Relaxed structures from a DFT study of B on Ga's site at the coherent twin boundary on (111) in GaAs (F-43m); a rotation twin

They can include metastable forms, forms that only their symmetry keeps from distorting, and reference structures, such as a clean host or a free molecule. Many lattices were held, and may come from another functional. Learned potentials proposed many of the starting structures, and made any amorphous part.

A periodic cell with the fault and a point defect at one site (120 As, 1 B and 119 Ga atoms), relaxed in r2SCAN:
240
Lattice="12.0318 -6.9465 0 0 13.8931 0 0 0 32.7749" pbc="T T T"
Ga 8.022 0 -0.001
Ga 4.011 6.946 -0.001
As 6.017 -3.473 2.449
As 10.028 -3.473 2.448
As 0.001 0 2.446
As 4.014 0.001 2.447
As 2.008 3.474 2.447
As 6.019 3.474 2.45
As 10.029 3.472 2.448
As 0.002 6.945 2.45
As 8.022 6.947 2.448
As 2.007 10.419 2.447
As 8.023 0 2.461
As 4.013 6.946 2.461
Ga 8.023 -4.63 3.269
Ga 2.008 -1.158 3.263
Ga 6.015 -1.159 3.276
Ga 10.032 -1.16 3.277
Ga 0.002 2.316 3.264
Ga 4.014 2.316 3.269
Ga 8.024 2.32 3.277
Ga 2.005 5.786 3.277
Ga 6.022 5.787 3.277
Ga 10.028 5.788 3.264
Ga 0.003 9.262 3.269
Ga 4.013 9.266 3.276
As 8.023 -4.63 5.725
As 2.006 -1.156 5.719
As 6.01 -1.158 5.735
As 10.036 -1.165 5.736
As 0.003 2.313 5.72
As 4.015 2.317 5.725
As 8.028 2.325 5.736
As 2.003 5.782 5.736
As 6.029 5.788 5.736
As 10.032 5.791 5.72
As 0.003 9.261 5.724
As 4.01 9.271 5.735
Ga 10.031 -5.789 6.544
Ga 2.007 1.157 6.544
Ga 0.004 11.58 6.544
Ga 3.997 -2.305 6.577
Ga 8.021 -2.314 6.551
Ga 6.022 1.161 6.551
Ga 10.031 1.155 6.551
Ga 0.004 4.612 6.578
Ga 4.018 4.633 6.551
Ga 8.041 4.641 6.579
Ga 2.008 8.101 6.551
Ga 6.017 8.108 6.551
As 10.027 -5.787 9.013
As 8.015 -2.313 9.02
As 10.032 1.15 9.02
As 2.009 1.159 9.013
As 6.024 1.164 9.02
As 4.022 4.634 9.02
As 2.006 8.096 9.019
As 6.013 8.111 9.02
As 0.003 11.576 9.013
As 3.976 -2.293 9.06
As 0.003 4.589 9.06
As 8.061 4.653 9.061
Ga 8.021 -4.629 9.834
Ga 6.007 -1.154 9.84
Ga 10.03 -1.169 9.841
Ga 4.015 2.317 9.833
Ga 8.032 2.322 9.841
Ga 2.006 5.778 9.841
Ga 6.029 5.793 9.841
Ga 0.002 9.26 9.833
Ga 4.004 9.27 9.84
Ga 1.956 -1.128 9.895
Ga 0.002 2.257 9.895
Ga 10.08 5.819 9.895
As 8.015 -4.626 12.285
As 10.036 -1.206 12.291
As 5.97 -1.14 12.291
As 4.02 2.32 12.284
As 8.06 2.346 12.292
As 1.999 5.741 12.291
As 6.063 5.806 12.292
As 0.002 9.253 12.284
As 3.974 9.293 12.291
As 1.776 -1.024 12.376
As 0.002 2.051 12.376
As 10.258 5.921 12.377
Ga 6.003 -3.465 13.097
Ga 10.059 -3.548 13.103
B 0 0 13.099
Ga 3.93 0.011 13.103
Ga 8.022 -0.001 13.098
Ga 1.975 3.398 13.103
Ga 6.03 3.481 13.096
Ga 10.077 3.537 13.103
Ga 0.001 6.931 13.097
Ga 4.012 6.947 13.098
Ga 8.103 6.957 13.103
Ga 1.957 10.485 13.103
As -0.001 0 15.267
As 8.021 0 15.55
As 6.013 -3.472 15.551
As 10.026 -3.474 15.551
As 4.009 0 15.551
As 2.004 3.472 15.551
As 6.017 3.474 15.551
As 10.026 3.473 15.551
As 0 6.943 15.551
As 4.01 6.946 15.55
As 8.02 6.946 15.551
As 2.004 10.42 15.551
Ga 1.968 1.136 16.29
Ga 12.03 4.672 16.29
Ga 10.061 8.083 16.291
Ga 4.007 -2.315 16.368
Ga 8.018 -2.316 16.366
Ga 12.03 -2.318 16.369
Ga 6.015 1.159 16.365
Ga 10.027 1.156 16.365
Ga 4.011 4.63 16.365
Ga 8.021 4.631 16.368
Ga 2.003 8.103 16.366
Ga 6.014 8.106 16.366
As 8.022 -2.316 18.819
As 12.029 -2.318 18.823
As 1.978 1.143 18.766
As 6.011 1.155 18.819
As 10.023 1.16 18.819
As 4.004 4.629 18.819
As 8.019 4.631 18.823
As 12.028 4.658 18.766
As 2.004 8.106 18.819
As 6.015 8.101 18.819
As 10.047 8.089 18.767
As 4.007 11.578 18.822
Ga 12.028 -4.639 19.626
Ga 6.013 -1.161 19.639
Ga 10.026 -1.157 19.639
Ga 3.988 2.303 19.608
Ga 8.015 2.315 19.639
Ga 12.029 2.337 19.608
Ga 2 5.79 19.639
Ga 6.012 5.785 19.639
Ga 10.029 5.791 19.626
Ga 4.01 9.262 19.639
Ga 8.037 9.251 19.608
Ga 1.996 12.738 19.626
As 12.028 -4.635 22.084
As 6.013 -1.16 22.093
As 10.024 -1.158 22.093
As 3.998 2.309 22.072
As 8.017 2.315 22.093
As 12.029 2.326 22.072
As 2.002 5.789 22.093
As 6.012 5.787 22.093
As 10.026 5.789 22.084
As 4.009 9.261 22.093
As 8.027 9.256 22.072
As 1.999 12.736 22.084
Ga 10.025 -3.476 22.912
Ga 4.004 -0.002 22.912
Ga 8.018 -0.001 22.918
Ga 12.028 0.008 22.908
Ga 2 3.47 22.912
Ga 6.004 3.467 22.908
Ga 10.024 3.475 22.912
Ga 4.007 6.945 22.918
Ga 8.02 6.945 22.912
Ga 12.028 6.945 22.917
Ga 2.001 10.421 22.912
Ga 6.02 10.414 22.908
As 10.024 -3.474 25.384
As 4.007 -0.001 25.384
As 8.019 -0.001 25.388
As 12.029 0.003 25.382
As 2.003 3.472 25.384
As 6.01 3.471 25.381
As 10.025 3.473 25.385
As 4.008 6.946 25.388
As 8.02 6.946 25.385
As 12.03 6.946 25.387
As 2.003 10.42 25.384
As 6.017 10.417 25.382
Ga 12.03 -4.631 26.209
Ga 6.014 -1.16 26.207
Ga 10.026 -1.158 26.207
Ga 4.008 2.315 26.21
Ga 8.018 2.316 26.207
Ga 12.03 2.316 26.21
Ga 2.002 5.789 26.207
Ga 6.014 5.787 26.207
Ga 10.025 5.789 26.209
Ga 4.01 9.263 26.207
Ga 8.02 9.261 26.21
Ga 2.004 12.735 26.209
As 8.02 -4.631 28.667
As 12.03 -4.631 28.665
As 2.004 -1.158 28.665
As 6.014 -1.158 28.664
As 10.026 -1.158 28.664
As 4.01 2.315 28.666
As 8.02 2.316 28.664
As 2.004 5.788 28.664
As 6.015 5.788 28.664
As 10.025 5.788 28.665
As -0.001 9.262 28.667
As 4.01 9.262 28.664
Ga 10.026 -5.789 29.486
Ga 4.01 -2.316 29.485
Ga 8.02 -2.314 29.486
Ga 2.005 1.158 29.486
Ga 6.016 1.158 29.486
Ga 10.025 1.157 29.486
Ga -0.001 4.631 29.486
Ga 4.01 4.632 29.486
Ga 8.02 4.631 29.486
Ga 2.005 8.103 29.486
Ga 6.014 8.104 29.486
Ga -0.001 11.578 29.486
As 10.026 -5.789 31.944
As 4.01 -2.316 31.943
As 8.021 -2.314 31.945
As 2.006 1.158 31.944
As 6.018 1.157 31.945
As 10.026 1.156 31.946
As 0 4.631 31.944
As 4.011 4.632 31.945
As 8.021 4.631 31.944
As 2.007 8.103 31.946
As 6.014 8.104 31.946
As 0 11.577 31.944
Ga 6.016 -3.473 32.766
Ga 10.026 -3.473 32.765
Ga 0 0 32.763
Ga 4.012 0 32.764
Ga 2.006 3.474 32.764
Ga 6.017 3.473 32.766
Ga 10.027 3.473 32.765
Ga 0.001 6.946 32.766
Ga 8.021 6.947 32.765
Ga 2.006 10.419 32.764

A periodic cell with the fault and a point defect at one site (120 As, 1 B and 119 Ga atoms), relaxed in r2SCAN:
240
Lattice="12.0318 -6.9465 0 0 13.8931 0 0 0 32.7749" pbc="T T T"
As -0.001 0 2.154
As 6.018 -3.474 2.437
As 10.027 -3.473 2.437
As 4.01 0 2.437
As 8.02 0 2.435
As 2.004 3.474 2.437
As 6.013 3.473 2.437
As 10.026 3.474 2.437
As 0 6.949 2.437
As 4.01 6.947 2.435
As 8.021 6.947 2.437
As 2.005 10.421 2.437
Ga 1.969 -1.137 3.177
Ga 0 2.274 3.177
Ga 10.062 5.81 3.178
Ga 8.023 -4.631 3.253
Ga 6.016 -1.159 3.251
Ga 10.027 -1.156 3.251
Ga 4.009 2.315 3.253
Ga 8.019 2.316 3.251
Ga 2.004 5.791 3.251
Ga 6.015 5.788 3.251
Ga 0 9.265 3.253
Ga 4.012 9.263 3.251
As 8.022 -4.631 5.706
As 6.014 -1.154 5.704
As 10.025 -1.16 5.704
As 1.981 -1.144 5.652
As 0 2.288 5.652
As 4.009 2.316 5.706
As 8.024 2.316 5.704
As 2.007 5.786 5.704
As 6.018 5.792 5.703
As 10.05 5.803 5.652
As 0 9.264 5.706
As 4.007 9.263 5.704
Ga 10.032 -5.791 6.517
Ga 3.992 -2.304 6.498
Ga 8.018 -2.316 6.529
Ga 2 1.155 6.517
Ga 6.016 1.162 6.529
Ga 10.029 1.157 6.529
Ga 0 4.61 6.498
Ga 4.014 4.63 6.529
Ga 8.04 4.643 6.498
Ga 2.002 8.103 6.529
Ga 6.016 8.109 6.529
Ga 0 11.585 6.517
As 10.028 -5.79 8.989
As 4.002 -2.31 8.977
As 8.019 -2.315 8.998
As 2.003 1.157 8.989
As 6.017 1.16 8.998
As 10.027 1.156 8.998
As 0 4.621 8.977
As 4.013 4.631 8.998
As 8.03 4.636 8.977
As 2.004 8.103 8.998
As 6.015 8.106 8.998
As 0 11.58 8.989
Ga 8.023 -4.632 9.816
Ga 2.003 -1.156 9.816
Ga 6.009 -1.159 9.812
Ga 10.03 -1.163 9.812
Ga 0 2.313 9.816
Ga 4.008 2.315 9.816
Ga 8.023 2.321 9.812
Ga 2.001 5.784 9.812
Ga 6.022 5.788 9.812
Ga 10.028 5.79 9.816
Ga -0.001 9.264 9.816
Ga 4.008 9.268 9.812
As 8.023 -4.632 12.272
As 2.006 -1.157 12.272
As 6.014 -1.159 12.27
As 10.029 -1.159 12.269
As 0.001 2.315 12.272
As 4.01 2.315 12.273
As 8.022 2.318 12.269
As 2.004 5.787 12.269
As 6.019 5.788 12.269
As 10.027 5.789 12.272
As 0.001 9.263 12.273
As 4.011 9.265 12.27
Ga 6.017 -3.474 13.093
Ga 10.027 -3.474 13.093
Ga 0 0 13.093
Ga 4.011 0 13.093
Ga 8.022 0 13.086
Ga 2.005 3.473 13.093
Ga 6.016 3.473 13.093
Ga 10.027 3.474 13.093
Ga 0 6.947 13.093
Ga 4.011 6.946 13.086
Ga 8.022 6.946 13.093
Ga 2.006 10.42 13.093
As 8.022 0 15.547
As 4.011 6.947 15.547
As 6.017 -3.474 15.552
As 10.027 -3.473 15.552
As 0 0 15.551
As 4.011 0 15.552
As 2.006 3.473 15.552
As 6.016 3.473 15.552
As 10.027 3.473 15.552
As 0 6.947 15.552
As 8.022 6.946 15.552
As 2.006 10.42 15.552
Ga 10.027 -5.789 16.373
Ga 4.011 -2.316 16.373
Ga 8.022 -2.315 16.372
Ga 2.005 1.157 16.373
Ga 6.017 1.157 16.372
Ga 10.026 1.157 16.373
Ga 0 4.631 16.373
Ga 4.01 4.632 16.373
Ga 8.021 4.63 16.373
Ga 2.007 8.104 16.372
Ga 6.015 8.103 16.373
Ga 0 11.577 16.373
As 10.027 -5.789 18.831
As 4.011 -2.316 18.831
As 8.023 -2.315 18.832
As 2.005 1.158 18.831
As 6.017 1.156 18.832
As 10.025 1.158 18.832
As 0 4.631 18.831
As 4.01 4.632 18.832
As 8.021 4.631 18.831
As 2.007 8.104 18.832
As 6.016 8.103 18.832
As 0 11.578 18.831
Ga 0 9.261 19.65
Ga 8.021 -4.631 19.65
Ga 2.006 -1.159 19.651
Ga 6.016 -1.16 19.654
Ga 10.028 -1.157 19.654
Ga 0 2.316 19.651
Ga 4.011 2.315 19.65
Ga 8.02 2.316 19.654
Ga 2.004 5.789 19.654
Ga 6.016 5.787 19.654
Ga 10.026 5.788 19.651
Ga 4.012 9.262 19.654
As 8.023 -4.632 22.107
As 2.007 -1.159 22.108
As 6.016 -1.161 22.112
As 10.03 -1.157 22.112
As 0 2.316 22.108
As 4.009 2.314 22.107
As 8.019 2.317 22.112
As 2.003 5.79 22.112
As 6.016 5.785 22.112
As 10.026 5.788 22.108
As 0 9.264 22.107
As 4.014 9.263 22.112
Ga 6.022 -3.477 22.944
Ga 10.026 -3.474 22.936
Ga 0 -0.001 22.93
Ga 4.011 0 22.935
Ga 8.021 -0.001 22.933
Ga 2.006 3.473 22.935
Ga 6.01 3.469 22.944
Ga 10.027 3.472 22.935
Ga 4.011 6.946 22.933
Ga 8.021 6.946 22.936
Ga 0 6.953 22.943
Ga 2.005 10.419 22.935
As 6.032 -3.482 25.419
As 10.029 -3.471 25.407
As 0.001 0 25.399
As 4.013 -0.003 25.407
As 8.022 0 25.403
As 2.005 3.476 25.407
As 6.001 3.464 25.419
As 10.024 3.473 25.407
As 4.011 6.946 25.403
As 8.021 6.944 25.407
As 0.001 6.964 25.419
As 2.009 10.419 25.407
Ga 2.006 -1.158 26.22
Ga 6.021 -1.162 26.227
Ga 10.029 -1.152 26.227
Ga 0.001 2.315 26.221
Ga 8.016 2.314 26.227
Ga 2.004 5.794 26.227
Ga 6.013 5.784 26.227
Ga 10.028 5.789 26.221
Ga 4.017 9.261 26.227
Ga 8.042 -4.642 26.254
Ga 3.992 2.304 26.254
Ga 0.001 9.284 26.253
As 8.059 -4.652 28.721
As 2.007 -1.159 28.674
As 6.023 -1.163 28.68
As 10.028 -1.15 28.68
As 0 2.317 28.675
As 3.974 2.294 28.721
As 8.014 2.312 28.68
As 2.004 5.797 28.68
As 6.01 5.784 28.68
As 10.025 5.788 28.675
As 0 9.304 28.721
As 4.019 9.259 28.68
Ga 4.013 -2.317 29.491
Ga 8.03 -2.323 29.5
Ga 6.006 1.154 29.499
Ga 10.029 1.169 29.499
Ga 0 4.634 29.491
Ga 4.003 4.624 29.499
Ga 8.019 4.63 29.491
Ga 2.004 8.115 29.499
Ga 6.027 8.101 29.5
Ga 10.078 -5.818 29.555
Ga 1.955 1.129 29.554
Ga 0 11.636 29.554
As 4.018 -2.32 31.944
As 0 4.641 31.944
As 8.013 4.626 31.944
As 10.257 -5.921 32.039
As 8.059 -2.346 31.952
As 1.775 1.026 32.038
As 5.969 1.14 31.952
As 10.034 1.206 31.952
As 3.973 4.6 31.952
As 6.062 8.088 31.952
As 1.998 8.153 31.952
As 0 11.843 32.038
Ga 6.029 -3.48 32.758
Ga 10.076 -3.537 32.764
B 0.001 0 32.761
Ga 3.929 -0.011 32.764
Ga 8.021 0.001 32.758
Ga 1.956 3.41 32.764
Ga 6.002 3.466 32.758
Ga 10.057 3.549 32.764
Ga 4.011 6.947 32.757
Ga 8.103 6.936 32.764
Ga 0 6.963 32.758
Ga 1.974 10.495 32.764
